Relaxed crystal structures

Co8Ni (I4/mmm), relaxed in r2SCAN:
{"group": "I4/mmm", "cell": {"a": 7.453, "c": 3.506}, "sites": [["Ni", "2a", 0, 0, 0], ["Co", "8h", 0.3335, 0.3335, 0], ["Co", "8i", 0.3328, 0, 0]]}

Co2Ni (Immm), relaxed in r2SCAN:
{"group": "Immm", "cell": {"a": 2.42, "b": 7.364, "c": 3.581}, "sites": [["Ni", "2a", 0, 0, 0], ["Co", "4g", 0, 0.3335, 0]]}

CoNi (Pmma), relaxed in r2SCAN:
{"group": "Pmma", "cell": {"a": 4.007, "b": 2.437, "c": 4.353}, "sites": [["Co", "2e", 0.25, 0, 0.1585], ["Ni", "2f", 0.25, 0.5, 0.6584]]}
